Relaxed structures from a DFT study of O at the Σ9 (114)[1-10] symmetric tilt grain boundary in fcc Rh

They can include metastable forms and reference structures, such as a clean host or a free molecule. Learned potentials proposed many of the starting structures, and made any amorphous part.

A periodic cell (1 O and 216 Rh atoms), relaxed in r2SCAN with the first 32 atoms held:
217
Lattice="10.7498 0 0 5.3749 11.4019 0 0 0 24.5042" pbc="T T T"
Rh 3.359 2.843 0.064
Rh 6.047 2.843 0.064
Rh 8.734 2.843 0.064
Rh 11.422 2.843 0.064
Rh 6.047 10.683 0.658
Rh 8.734 10.683 0.658
Rh 11.422 10.683 0.658
Rh 14.109 10.683 0.658
Rh 3.359 6.33 1.08
Rh 6.047 6.33 1.08
Rh 8.734 6.33 1.08
Rh 11.422 6.33 1.08
Rh 2.016 1.375 1.727
Rh 4.703 1.375 1.727
Rh 7.39 1.375 1.727
Rh 10.078 1.375 1.727
Rh 3.359 7.076 22.777
Rh 6.047 7.076 22.777
Rh 8.734 7.076 22.777
Rh 11.422 7.076 22.777
Rh 2.016 0.629 23.424
Rh 4.703 0.629 23.424
Rh 7.39 0.629 23.424
Rh 10.078 0.629 23.424
Rh 4.703 4.982 23.847
Rh 7.39 4.982 23.847
Rh 10.078 4.982 23.847
Rh 12.766 4.982 23.847
Rh 4.703 8.544 24.44
Rh 7.39 8.544 24.44
Rh 10.078 8.544 24.44
Rh 12.766 8.544 24.44
Rh 2.015 4.125 2.217
Rh 4.702 4.126 2.22
Rh 7.389 4.123 2.221
Rh 10.077 4.125 2.22
Rh 6.045 8.627 2.234
Rh 8.734 8.627 2.234
Rh 11.425 8.625 2.233
Rh 14.104 8.625 2.233
Rh 6.047 11.068 3.194
Rh 8.735 11.067 3.194
Rh 11.423 11.064 3.193
Rh 14.108 11.064 3.193
Rh 4.702 6.628 3.372
Rh 7.39 6.623 3.365
Rh 10.078 6.628 3.372
Rh 12.765 6.627 3.371
Rh 3.36 2.272 3.834
Rh 6.048 2.266 3.836
Rh 8.734 2.265 3.836
Rh 11.421 2.272 3.834
Rh 4.697 9.168 4.427
Rh 7.39 9.171 4.422
Rh 10.083 9.167 4.427
Rh 12.765 9.171 4.443
Rh 3.359 4.731 4.639
Rh 6.047 4.726 4.638
Rh 8.733 4.726 4.638
Rh 11.421 4.731 4.639
Rh 2.016 0.386 5.324
Rh 4.708 0.381 5.319
Rh 7.391 0.375 5.326
Rh 10.073 0.38 5.319
Rh 6.05 7.236 5.614
Rh 8.731 7.236 5.613
Rh 11.421 7.237 5.625
Rh 14.11 7.237 5.625
Rh 7.39 2.837 6.113
Rh 2.016 2.858 6.108
Rh 4.707 2.857 6.106
Rh 10.073 2.857 6.106
Rh 6.034 9.869 6.588
Rh 8.747 9.869 6.588
Rh 11.419 9.879 6.624
Rh 14.111 9.879 6.624
Rh 4.708 5.338 6.9
Rh 7.39 5.312 6.903
Rh 10.072 5.338 6.9
Rh 12.765 5.346 6.903
Rh 0.664 0.988 7.593
Rh 3.367 0.988 7.594
Rh 6.044 0.969 7.602
Rh 8.739 0.969 7.602
Rh 4.708 7.945 7.815
Rh 7.391 7.91 7.795
Rh 10.074 7.945 7.814
Rh 12.766 7.955 7.816
Rh 3.377 3.498 8.344
Rh 11.404 3.498 8.344
Rh 6.05 3.433 8.383
Rh 8.731 3.433 8.383
Rh 7.392 10.364 8.722
Rh 10.076 10.476 8.894
Rh 12.765 10.479 8.885
Rh 15.456 10.476 8.894
Rh 6.051 6.018 9.036
Rh 8.73 6.017 9.035
Rh 3.369 6.062 9.04
Rh 11.412 6.062 9.04
Rh 2.015 1.924 9.906
Rh 4.718 1.603 10.012
Rh 7.391 1.579 10.028
Rh 10.064 1.603 10.012
Rh 6.045 8.423 10.029
Rh 8.738 8.422 10.029
Rh 11.419 8.485 10.036
Rh 14.113 8.485 10.037
O 2.017 0.04 10.366
Rh 4.697 4.315 10.506
Rh 7.391 4.297 10.508
Rh 10.084 4.314 10.506
Rh 12.765 4.392 10.504
Rh 11.442 10.794 11.185
Rh 14.086 10.793 11.186
Rh 5.933 10.596 11.372
Rh 8.847 10.592 11.373
Rh 3.358 6.404 11.591
Rh 6.046 6.368 11.583
Rh 8.734 6.367 11.582
Rh 11.421 6.404 11.59
Rh 3.348 2.858 12.185
Rh 6.037 2.869 12.193
Rh 8.743 2.868 12.193
Rh 11.431 2.858 12.185
Rh 12.764 8.534 12.34
Rh 4.7 8.48 12.384
Rh 7.39 8.466 12.388
Rh 10.08 8.478 12.385
Rh 7.389 0.734 12.934
Rh 2.014 0.711 12.992
Rh 4.72 0.747 12.951
Rh 10.057 0.747 12.952
Rh 12.765 5.081 13.343
Rh 4.7 5.082 13.351
Rh 7.391 5.073 13.352
Rh 10.081 5.082 13.351
Rh 6.041 10.001 14.022
Rh 8.738 10.001 14.022
Rh 11.427 10.027 13.987
Rh 14.101 10.027 13.987
Rh 2.016 2.782 14.501
Rh 4.701 2.787 14.506
Rh 7.391 2.784 14.504
Rh 10.08 2.787 14.506
Rh 6.044 7.267 14.528
Rh 8.739 7.267 14.53
Rh 11.427 7.272 14.519
Rh 14.105 7.272 14.518
Rh 2.016 0.333 15.489
Rh 4.705 0.339 15.472
Rh 7.39 0.343 15.465
Rh 10.075 0.339 15.472
Rh 3.356 4.78 15.641
Rh 6.045 4.778 15.643
Rh 8.736 4.778 15.643
Rh 11.425 4.78 15.641
Rh 4.696 9.136 16.118
Rh 7.391 9.13 16.124
Rh 10.086 9.136 16.118
Rh 12.766 9.138 16.11
Rh 3.36 2.24 16.708
Rh 6.048 2.238 16.707
Rh 8.733 2.238 16.707
Rh 11.42 2.24 16.708
Rh 4.701 6.676 16.924
Rh 7.39 6.673 16.924
Rh 10.078 6.676 16.924
Rh 12.764 6.68 16.926
Rh 6.044 11.023 17.597
Rh 8.736 11.023 17.598
Rh 11.422 11.024 17.595
Rh 14.107 11.023 17.595
Rh 2.015 4.178 17.891
Rh 4.702 4.178 17.891
Rh 7.391 4.177 17.891
Rh 10.079 4.178 17.891
Rh 6.045 8.551 18.396
Rh 8.735 8.552 18.396
Rh 11.423 8.552 18.394
Rh 14.107 8.552 18.393
Rh 2.015 1.524 18.888
Rh 4.703 1.524 18.888
Rh 7.39 1.524 18.888
Rh 10.077 1.524 18.888
Rh 3.359 6.08 19.191
Rh 6.047 6.079 19.189
Rh 8.735 6.079 19.189
Rh 11.422 6.08 19.191
Rh 7.391 10.425 19.867
Rh 10.079 10.425 19.866
Rh 12.766 10.426 19.867
Rh 15.453 10.425 19.866
Rh 3.359 3.463 20.069
Rh 6.046 3.464 20.069
Rh 8.734 3.464 20.069
Rh 11.421 3.464 20.069
Rh 4.7 7.968 20.669
Rh 7.389 7.968 20.668
Rh 10.078 7.968 20.67
Rh 12.764 7.969 20.671
Rh 0.671 0.921 21.137
Rh 3.358 0.921 21.136
Rh 6.046 0.92 21.136
Rh 8.734 0.92 21.136
Rh 4.702 5.359 21.314
Rh 7.39 5.359 21.314
Rh 10.078 5.359 21.314
Rh 12.765 5.359 21.314
Rh 2.015 2.923 22.269
Rh 4.703 2.923 22.269
Rh 7.39 2.923 22.268
Rh 10.077 2.923 22.269
Rh 6.045 9.823 22.286
Rh 8.734 9.824 22.287
Rh 11.421 9.824 22.29
Rh 14.107 9.824 22.29

A periodic cell (1 O and 216 Rh atoms), relaxed in r2SCAN with the first 32 atoms held:
217
Lattice="10.7498 0 0 5.3749 11.4019 0 0 0 24.5042" pbc="T T T"
Rh 3.359 2.843 0.064
Rh 6.047 2.843 0.064
Rh 8.734 2.843 0.064
Rh 11.422 2.843 0.064
Rh 6.047 10.683 0.658
Rh 8.734 10.683 0.658
Rh 11.422 10.683 0.658
Rh 14.109 10.683 0.658
Rh 3.359 6.33 1.08
Rh 6.047 6.33 1.08
Rh 8.734 6.33 1.08
Rh 11.422 6.33 1.08
Rh 2.016 1.375 1.727
Rh 4.703 1.375 1.727
Rh 7.39 1.375 1.727
Rh 10.078 1.375 1.727
Rh 3.359 7.076 22.777
Rh 6.047 7.076 22.777
Rh 8.734 7.076 22.777
Rh 11.422 7.076 22.777
Rh 2.016 0.629 23.424
Rh 4.703 0.629 23.424
Rh 7.39 0.629 23.424
Rh 10.078 0.629 23.424
Rh 4.703 4.982 23.847
Rh 7.39 4.982 23.847
Rh 10.078 4.982 23.847
Rh 12.766 4.982 23.847
Rh 4.703 8.544 24.44
Rh 7.39 8.544 24.44
Rh 10.078 8.544 24.44
Rh 12.766 8.544 24.44
Rh 2.015 4.123 2.219
Rh 4.702 4.122 2.219
Rh 7.39 4.119 2.224
Rh 10.078 4.122 2.22
Rh 6.045 8.62 2.233
Rh 8.734 8.62 2.234
Rh 11.422 8.618 2.233
Rh 14.106 8.618 2.233
Rh 6.042 11.055 3.186
Rh 8.74 11.056 3.186
Rh 11.428 11.051 3.182
Rh 14.103 11.051 3.182
Rh 4.702 6.618 3.372
Rh 7.39 6.618 3.369
Rh 10.079 6.618 3.372
Rh 12.765 6.617 3.371
Rh 3.36 2.265 3.833
Rh 6.047 2.261 3.837
Rh 8.734 2.261 3.836
Rh 11.421 2.265 3.833
Rh 4.699 9.158 4.431
Rh 7.39 9.157 4.427
Rh 10.082 9.158 4.431
Rh 12.765 9.158 4.436
Rh 3.358 4.722 4.644
Rh 6.045 4.72 4.643
Rh 8.734 4.72 4.643
Rh 11.422 4.722 4.644
Rh 2.016 0.371 5.3
Rh 4.714 0.368 5.296
Rh 7.391 0.37 5.318
Rh 10.068 0.368 5.295
Rh 6.047 7.221 5.62
Rh 8.734 7.221 5.62
Rh 11.423 7.221 5.623
Rh 14.108 7.221 5.623
Rh 2.016 2.848 6.109
Rh 4.707 2.844 6.106
Rh 7.391 2.84 6.114
Rh 10.074 2.844 6.107
Rh 6.04 9.861 6.597
Rh 8.741 9.861 6.597
Rh 11.424 9.87 6.617
Rh 14.107 9.87 6.617
Rh 4.703 5.319 6.913
Rh 7.39 5.31 6.91
Rh 10.077 5.319 6.913
Rh 12.765 5.318 6.918
Rh 0.659 0.954 7.531
Rh 3.374 0.954 7.53
Rh 6.048 0.965 7.582
Rh 8.735 0.964 7.582
Rh 4.699 7.934 7.804
Rh 7.391 7.924 7.796
Rh 10.082 7.934 7.804
Rh 12.766 7.935 7.809
Rh 3.367 3.43 8.388
Rh 6.05 3.424 8.39
Rh 8.731 3.424 8.391
Rh 11.414 3.43 8.389
Rh 7.39 10.405 8.821
Rh 10.079 10.473 8.87
Rh 12.765 10.479 8.875
Rh 15.452 10.472 8.87
Rh 3.363 6.039 9.05
Rh 6.051 6.036 9.04
Rh 8.73 6.036 9.04
Rh 11.417 6.039 9.049
Rh 2.016 1.43 9.691
Rh 4.711 1.573 9.987
Rh 7.392 1.578 10.043
Rh 10.072 1.573 9.986
Rh 6.044 8.462 10.009
Rh 8.738 8.462 10.009
Rh 11.423 8.479 10.016
Rh 14.109 8.478 10.017
Rh 4.719 4.323 10.487
Rh 7.391 4.325 10.504
Rh 10.062 4.324 10.487
Rh 12.765 4.383 10.534
Rh 6.048 10.753 11.169
Rh 8.734 10.753 11.168
Rh 11.419 10.786 11.166
Rh 14.112 10.786 11.165
O 2.017 1.969 11.557
Rh 3.366 6.424 11.597
Rh 6.049 6.417 11.589
Rh 8.731 6.417 11.589
Rh 11.414 6.425 11.597
Rh 6.067 2.911 12.22
Rh 8.713 2.911 12.22
Rh 11.315 3.047 12.317
Rh 3.466 3.052 12.318
Rh 4.705 8.563 12.325
Rh 7.39 8.557 12.332
Rh 10.075 8.563 12.326
Rh 12.764 8.563 12.323
Rh 7.39 0.749 12.902
Rh 4.708 0.758 12.896
Rh 10.071 0.757 12.896
Rh 2.015 0.631 13.007
Rh 4.719 5.141 13.386
Rh 7.39 5.13 13.373
Rh 10.062 5.14 13.384
Rh 12.765 5.174 13.414
Rh 6.038 10.024 14.009
Rh 8.742 10.025 14.009
Rh 11.421 10.056 13.975
Rh 14.109 10.056 13.975
Rh 4.727 2.804 14.544
Rh 7.391 2.807 14.523
Rh 10.054 2.804 14.544
Rh 6.059 7.327 14.528
Rh 8.723 7.327 14.527
Rh 11.414 7.316 14.502
Rh 14.118 7.317 14.502
Rh 2.016 2.816 14.554
Rh 2.015 0.364 15.502
Rh 4.702 0.363 15.454
Rh 7.39 0.361 15.451
Rh 10.078 0.363 15.454
Rh 3.364 4.804 15.663
Rh 6.052 4.808 15.662
Rh 8.73 4.807 15.661
Rh 11.417 4.804 15.663
Rh 4.699 9.16 16.113
Rh 7.391 9.166 16.138
Rh 10.083 9.16 16.113
Rh 12.766 9.158 16.1
Rh 3.366 2.25 16.731
Rh 6.054 2.248 16.725
Rh 8.727 2.248 16.725
Rh 11.414 2.249 16.731
Rh 4.701 6.699 16.926
Rh 7.39 6.7 16.927
Rh 10.077 6.699 16.925
Rh 12.764 6.7 16.922
Rh 6.039 11.039 17.605
Rh 8.741 11.039 17.605
Rh 11.424 11.039 17.59
Rh 14.105 11.039 17.59
Rh 2.016 4.193 17.902
Rh 4.707 4.193 17.903
Rh 7.39 4.193 17.902
Rh 10.074 4.193 17.903
Rh 6.044 8.569 18.397
Rh 8.736 8.57 18.398
Rh 11.423 8.568 18.389
Rh 14.107 8.568 18.389
Rh 2.015 1.533 18.898
Rh 4.707 1.533 18.898
Rh 7.39 1.529 18.903
Rh 10.073 1.533 18.898
Rh 3.36 6.094 19.191
Rh 6.048 6.096 19.193
Rh 8.734 6.096 19.193
Rh 11.421 6.095 19.191
Rh 7.391 10.437 19.87
Rh 10.081 10.436 19.865
Rh 12.766 10.434 19.863
Rh 15.451 10.435 19.865
Rh 3.36 3.471 20.073
Rh 6.048 3.471 20.076
Rh 8.732 3.471 20.076
Rh 11.421 3.471 20.073
Rh 4.7 7.979 20.671
Rh 7.389 7.979 20.671
Rh 10.079 7.978 20.671
Rh 12.764 7.976 20.67
Rh 0.671 0.926 21.142
Rh 3.359 0.926 21.142
Rh 6.046 0.924 21.143
Rh 8.734 0.924 21.143
Rh 4.702 5.366 21.314
Rh 7.39 5.366 21.314
Rh 10.078 5.366 21.313
Rh 12.764 5.365 21.314
Rh 2.015 2.927 22.271
Rh 4.702 2.926 22.272
Rh 7.39 2.926 22.272
Rh 10.078 2.927 22.272
Rh 6.045 9.826 22.289
Rh 8.733 9.826 22.289
Rh 11.421 9.826 22.289
Rh 14.107 9.826 22.29

A periodic cell (1 O and 215 Rh atoms), relaxed in r2SCAN with the first 32 atoms held:
216
Lattice="10.7498 0 0 5.3749 11.4019 0 0 0 24.5042" pbc="T T T"
Rh 3.359 2.843 0.064
Rh 6.047 2.843 0.064
Rh 8.734 2.843 0.064
Rh 11.422 2.843 0.064
Rh 6.047 10.683 0.658
Rh 8.734 10.683 0.658
Rh 11.422 10.683 0.658
Rh 14.109 10.683 0.658
Rh 3.359 6.33 1.08
Rh 6.047 6.33 1.08
Rh 8.734 6.33 1.08
Rh 11.422 6.33 1.08
Rh 2.016 1.375 1.727
Rh 4.703 1.375 1.727
Rh 7.39 1.375 1.727
Rh 10.078 1.375 1.727
Rh 3.359 7.076 22.777
Rh 6.047 7.076 22.777
Rh 8.734 7.076 22.777
Rh 11.422 7.076 22.777
Rh 2.016 0.629 23.424
Rh 4.703 0.629 23.424
Rh 7.39 0.629 23.424
Rh 10.078 0.629 23.424
Rh 4.703 4.982 23.847
Rh 7.39 4.982 23.847
Rh 10.078 4.982 23.847
Rh 12.766 4.982 23.847
Rh 4.703 8.544 24.44
Rh 7.39 8.544 24.44
Rh 10.078 8.544 24.44
Rh 12.766 8.544 24.44
Rh 2.015 4.125 2.221
Rh 4.702 4.126 2.226
Rh 7.389 4.128 2.224
Rh 10.077 4.124 2.224
Rh 6.046 8.629 2.245
Rh 8.733 8.629 2.244
Rh 11.421 8.629 2.241
Rh 14.111 8.629 2.242
Rh 6.05 11.066 3.199
Rh 8.735 11.068 3.199
Rh 11.423 11.068 3.198
Rh 14.114 11.067 3.198
Rh 4.703 6.631 3.376
Rh 7.393 6.632 3.378
Rh 10.08 6.627 3.372
Rh 12.765 6.629 3.374
Rh 3.361 2.273 3.841
Rh 6.048 2.272 3.84
Rh 8.737 2.271 3.841
Rh 11.425 2.272 3.841
Rh 10.077 9.177 4.446
Rh 12.764 9.177 4.444
Rh 4.7 9.18 4.458
Rh 7.394 9.178 4.451
Rh 3.36 4.734 4.647
Rh 6.048 4.734 4.646
Rh 8.737 4.732 4.647
Rh 11.423 4.733 4.651
Rh 2.018 0.385 5.333
Rh 4.706 0.386 5.331
Rh 7.398 0.384 5.326
Rh 10.085 0.385 5.333
Rh 6.048 7.236 5.629
Rh 8.74 7.238 5.627
Rh 11.419 7.244 5.629
Rh 14.106 7.236 5.628
Rh 2.019 2.862 6.123
Rh 4.708 2.859 6.117
Rh 7.4 2.859 6.116
Rh 10.087 2.854 6.119
Rh 6.055 9.883 6.636
Rh 8.746 9.894 6.648
Rh 11.422 9.892 6.635
Rh 14.111 9.885 6.633
Rh 4.703 5.338 6.915
Rh 7.396 5.337 6.912
Rh 10.081 5.332 6.92
Rh 12.761 5.346 6.914
Rh 0.679 0.987 7.619
Rh 3.355 0.988 7.602
Rh 6.071 0.986 7.597
Rh 8.747 0.982 7.606
Rh 4.702 7.948 7.815
Rh 7.396 7.946 7.817
Rh 10.085 7.951 7.825
Rh 12.758 7.952 7.82
Rh 8.75 3.449 8.387
Rh 3.36 3.468 8.38
Rh 6.06 3.474 8.369
Rh 11.433 3.476 8.398
Rh 7.394 10.481 8.895
Rh 10.13 10.456 8.905
Rh 12.774 10.492 8.908
Rh 15.445 10.488 8.895
Rh 8.739 6.03 9.045
Rh 3.354 6.051 9.05
Rh 6.051 6.053 9.047
Rh 11.422 6.054 9.067
Rh 4.731 1.794 9.917
Rh 2.024 1.575 10.023
Rh 7.437 1.627 9.975
Rh 10.089 1.576 10.035
Rh 8.744 8.427 10.027
Rh 6.046 8.477 10.025
Rh 14.094 8.485 10.024
Rh 11.43 8.514 10.066
Rh 7.389 4.32 10.514
Rh 10.078 4.309 10.527
Rh 12.772 4.317 10.528
Rh 4.701 4.352 10.516
O 4.982 0.015 10.728
Rh 14.053 10.744 11.189
Rh 6.013 10.764 11.185
Rh 8.639 10.628 11.297
Rh 3.35 6.409 11.597
Rh 6.037 6.399 11.594
Rh 8.728 6.378 11.591
Rh 11.42 6.413 11.604
Rh 3.362 2.827 12.18
Rh 6.046 2.829 12.172
Rh 8.719 2.83 12.176
Rh 11.422 2.841 12.181
Rh 4.697 8.53 12.328
Rh 10.065 8.501 12.348
Rh 12.756 8.541 12.324
Rh 7.38 8.502 12.35
Rh 4.761 0.647 12.885
Rh 1.99 0.716 12.932
Rh 7.338 0.664 12.857
Rh 10.053 0.706 12.91
Rh 4.694 5.057 13.332
Rh 7.386 5.052 13.333
Rh 10.075 5.052 13.333
Rh 12.761 5.058 13.335
Rh 6.035 10.012 13.977
Rh 8.733 9.999 13.996
Rh 11.419 9.981 13.978
Rh 14.097 10.024 13.961
Rh 4.7 2.742 14.469
Rh 7.387 2.749 14.475
Rh 2.013 2.76 14.487
Rh 10.072 2.762 14.485
Rh 6.036 7.254 14.481
Rh 8.721 7.253 14.516
Rh 11.417 7.262 14.474
Rh 14.106 7.261 14.502
Rh 4.703 0.323 15.434
Rh 7.38 0.324 15.429
Rh 10.07 0.326 15.448
Rh 2.01 0.323 15.454
Rh 6.042 4.743 15.622
Rh 3.358 4.755 15.623
Rh 8.732 4.759 15.626
Rh 11.419 4.763 15.627
Rh 4.697 9.12 16.093
Rh 7.38 9.119 16.099
Rh 10.071 9.12 16.106
Rh 12.765 9.12 16.099
Rh 3.361 2.22 16.689
Rh 6.044 2.218 16.687
Rh 8.727 2.22 16.688
Rh 11.417 2.222 16.691
Rh 4.7 6.658 16.896
Rh 7.383 6.656 16.898
Rh 10.074 6.659 16.906
Rh 12.762 6.659 16.905
Rh 6.041 11.011 17.578
Rh 8.732 11.012 17.576
Rh 11.419 11.014 17.574
Rh 14.103 11.011 17.575
Rh 2.014 4.161 17.877
Rh 4.7 4.161 17.877
Rh 7.387 4.161 17.878
Rh 10.075 4.161 17.878
Rh 6.041 8.539 18.381
Rh 8.73 8.54 18.378
Rh 11.418 8.539 18.378
Rh 14.104 8.54 18.377
Rh 2.013 1.515 18.875
Rh 4.7 1.514 18.876
Rh 7.387 1.515 18.875
Rh 10.073 1.515 18.876
Rh 3.359 6.067 19.176
Rh 6.044 6.067 19.175
Rh 8.73 6.067 19.176
Rh 11.42 6.066 19.177
Rh 7.389 10.418 19.852
Rh 10.077 10.417 19.851
Rh 12.763 10.417 19.85
Rh 15.449 10.418 19.852
Rh 3.357 3.456 20.062
Rh 6.044 3.456 20.061
Rh 8.731 3.456 20.062
Rh 11.419 3.457 20.061
Rh 4.699 7.96 20.66
Rh 7.387 7.96 20.657
Rh 10.075 7.96 20.659
Rh 12.764 7.96 20.66
Rh 0.67 0.915 21.128
Rh 3.357 0.913 21.129
Rh 6.044 0.912 21.129
Rh 8.731 0.913 21.129
Rh 4.701 5.355 21.308
Rh 7.388 5.356 21.308
Rh 10.075 5.356 21.308
Rh 12.764 5.355 21.308
Rh 2.014 2.919 22.265
Rh 4.701 2.919 22.265
Rh 7.389 2.919 22.265
Rh 10.076 2.919 22.265
Rh 6.044 9.82 22.276
Rh 8.731 9.818 22.279
Rh 11.419 9.818 22.282
Rh 14.106 9.819 22.28

A slab (1 O and 216 Rh atoms, net moment 5.2 μB), relaxed in r2SCAN with the first 32 atoms held:
217
Lattice="10.7498 0 0 5.3749 11.4019 0 0 0 37.09" pbc="T T F"
Rh 3.36 7.096 17.914
Rh 6.048 7.096 17.914
Rh 8.735 7.096 17.914
Rh 11.423 7.096 17.914
Rh 2.017 0.627 18.522
Rh 4.704 0.627 18.522
Rh 7.391 0.627 18.522
Rh 10.079 0.627 18.522
Rh 4.704 5.004 19.015
Rh 7.391 5.004 19.015
Rh 10.079 5.004 19.015
Rh 12.767 5.004 19.015
Rh 4.704 8.548 19.587
Rh 7.391 8.548 19.587
Rh 10.079 8.548 19.587
Rh 12.767 8.548 19.587
Rh 3.36 2.859 19.709
Rh 6.048 2.859 19.709
Rh 8.735 2.859 19.709
Rh 11.423 2.859 19.709
Rh 6.048 10.693 20.263
Rh 8.735 10.693 20.263
Rh 11.423 10.693 20.263
Rh 14.11 10.693 20.263
Rh 3.36 6.315 20.772
Rh 6.048 6.315 20.772
Rh 8.735 6.315 20.772
Rh 11.423 6.315 20.772
Rh 2.017 1.376 21.355
Rh 4.704 1.376 21.355
Rh 7.391 1.376 21.355
Rh 10.079 1.376 21.355
Rh 3.361 5.977 6.491
Rh 6.049 5.956 6.494
Rh 8.735 5.976 6.491
Rh 11.423 5.992 6.491
O 11.425 1.528 6.848
Rh 11.424 3.458 7.268
Rh 6.048 3.243 7.379
Rh 3.399 3.326 7.374
Rh 8.697 3.325 7.374
Rh 4.701 7.891 7.697
Rh 7.394 7.891 7.697
Rh 10.08 7.912 7.698
Rh 12.765 7.912 7.698
Rh 2.114 0.729 7.917
Rh 9.984 0.731 7.916
Rh 4.705 0.895 7.958
Rh 7.393 0.896 7.959
Rh 4.706 5.346 8.587
Rh 7.391 5.346 8.587
Rh 10.074 5.35 8.586
Rh 12.773 5.351 8.587
Rh 6.049 9.875 8.937
Rh 8.74 9.921 8.902
Rh 11.424 9.927 8.901
Rh 14.108 9.921 8.902
Rh 2.012 2.833 9.523
Rh 10.085 2.833 9.523
Rh 4.7 2.859 9.571
Rh 7.397 2.859 9.571
Rh 6.049 7.317 9.902
Rh 8.734 7.326 9.905
Rh 11.423 7.323 9.899
Rh 14.113 7.327 9.905
Rh 2.021 0.314 10.421
Rh 4.704 0.316 10.425
Rh 7.392 0.316 10.425
Rh 10.077 0.314 10.42
Rh 3.355 4.771 10.806
Rh 6.048 4.772 10.811
Rh 8.742 4.771 10.806
Rh 11.423 4.763 10.8
Rh 4.707 9.211 11.237
Rh 7.39 9.211 11.237
Rh 10.079 9.213 11.221
Rh 12.768 9.214 11.22
Rh 3.354 2.229 11.745
Rh 8.743 2.229 11.745
Rh 11.423 2.221 11.729
Rh 6.048 2.225 11.751
Rh 4.7 6.682 12.118
Rh 7.396 6.682 12.118
Rh 10.083 6.688 12.117
Rh 12.763 6.688 12.117
Rh 8.733 11.083 12.636
Rh 11.423 11.084 12.636
Rh 14.113 11.083 12.636
Rh 6.048 11.073 12.659
Rh 2.014 4.148 13.036
Rh 4.702 4.149 13.037
Rh 7.394 4.148 13.037
Rh 10.082 4.148 13.036
Rh 6.048 8.583 13.509
Rh 8.739 8.59 13.507
Rh 11.423 8.594 13.505
Rh 14.108 8.59 13.506
Rh 2.014 1.562 13.97
Rh 4.7 1.563 13.969
Rh 7.395 1.563 13.969
Rh 10.082 1.562 13.97
Rh 3.359 6.08 14.351
Rh 6.048 6.077 14.351
Rh 8.736 6.08 14.351
Rh 11.422 6.08 14.351
Rh 7.394 10.459 14.948
Rh 10.08 10.461 14.942
Rh 12.767 10.461 14.943
Rh 15.453 10.46 14.948
Rh 3.36 3.478 15.216
Rh 6.048 3.476 15.216
Rh 8.736 3.478 15.216
Rh 11.423 3.477 15.215
Rh 4.703 7.986 15.784
Rh 7.392 7.986 15.783
Rh 10.08 7.989 15.785
Rh 12.765 7.989 15.786
Rh 0.673 0.945 16.234
Rh 3.361 0.946 16.232
Rh 6.048 0.944 16.229
Rh 8.735 0.946 16.232
Rh 4.703 5.368 16.479
Rh 7.391 5.368 16.479
Rh 10.078 5.369 16.479
Rh 12.766 5.369 16.479
Rh 2.017 2.935 17.414
Rh 4.704 2.934 17.413
Rh 7.392 2.935 17.413
Rh 10.08 2.935 17.414
Rh 6.047 9.835 17.386
Rh 8.734 9.84 17.374
Rh 11.422 9.839 17.387
Rh 14.111 9.84 17.375
Rh 2.016 4.139 21.918
Rh 4.703 4.139 21.917
Rh 7.391 4.139 21.917
Rh 10.078 4.139 21.918
Rh 6.048 8.629 21.876
Rh 8.735 8.629 21.875
Rh 11.423 8.629 21.876
Rh 14.11 8.629 21.876
Rh 6.047 11.062 22.809
Rh 8.735 11.062 22.809
Rh 11.422 11.062 22.809
Rh 14.109 11.062 22.809
Rh 4.704 6.648 23.067
Rh 7.391 6.648 23.067
Rh 10.078 6.648 23.067
Rh 12.766 6.648 23.067
Rh 3.36 2.279 23.474
Rh 6.047 2.279 23.474
Rh 8.735 2.279 23.473
Rh 11.422 2.279 23.474
Rh 4.704 9.17 24.077
Rh 7.391 9.17 24.077
Rh 10.079 9.169 24.077
Rh 12.766 9.17 24.077
Rh 3.361 4.753 24.35
Rh 6.048 4.753 24.35
Rh 8.736 4.753 24.35
Rh 11.423 4.753 24.35
Rh 2.017 0.363 24.935
Rh 4.704 0.363 24.935
Rh 7.391 0.363 24.935
Rh 10.079 0.363 24.935
Rh 6.048 7.27 25.341
Rh 8.735 7.27 25.341
Rh 11.422 7.27 25.341
Rh 14.11 7.27 25.341
Rh 2.016 2.875 25.753
Rh 4.704 2.875 25.753
Rh 7.391 2.875 25.753
Rh 10.079 2.875 25.753
Rh 6.048 9.843 26.273
Rh 8.735 9.843 26.273
Rh 11.422 9.843 26.273
Rh 14.11 9.843 26.273
Rh 4.704 5.375 26.63
Rh 7.391 5.375 26.63
Rh 10.078 5.375 26.63
Rh 12.766 5.375 26.63
Rh 0.673 0.959 27.149
Rh 3.36 0.959 27.149
Rh 6.048 0.959 27.149
Rh 8.735 0.959 27.149
Rh 4.703 7.888 27.569
Rh 7.39 7.888 27.569
Rh 10.078 7.888 27.569
Rh 12.765 7.888 27.569
Rh 3.36 3.464 27.985
Rh 6.047 3.464 27.985
Rh 8.735 3.464 27.985
Rh 11.422 3.464 27.985
Rh 7.392 10.46 28.475
Rh 10.079 10.46 28.475
Rh 12.767 10.46 28.475
Rh 15.454 10.46 28.475
Rh 3.36 6.038 28.926
Rh 6.048 6.038 28.926
Rh 8.735 6.038 28.926
Rh 11.423 6.038 28.926
Rh 2.017 1.624 29.428
Rh 4.705 1.624 29.428
Rh 7.392 1.624 29.428
Rh 10.08 1.624 29.428
Rh 6.048 8.568 29.725
Rh 8.736 8.568 29.725
Rh 11.423 8.568 29.725
Rh 14.11 8.568 29.725
Rh 2.017 4.142 30.103
Rh 4.704 4.142 30.103
Rh 7.391 4.142 30.103
Rh 10.079 4.142 30.103
Rh 6.048 11.108 30.59
Rh 8.735 11.108 30.59
Rh 11.423 11.108 30.59
Rh 14.11 11.108 30.59
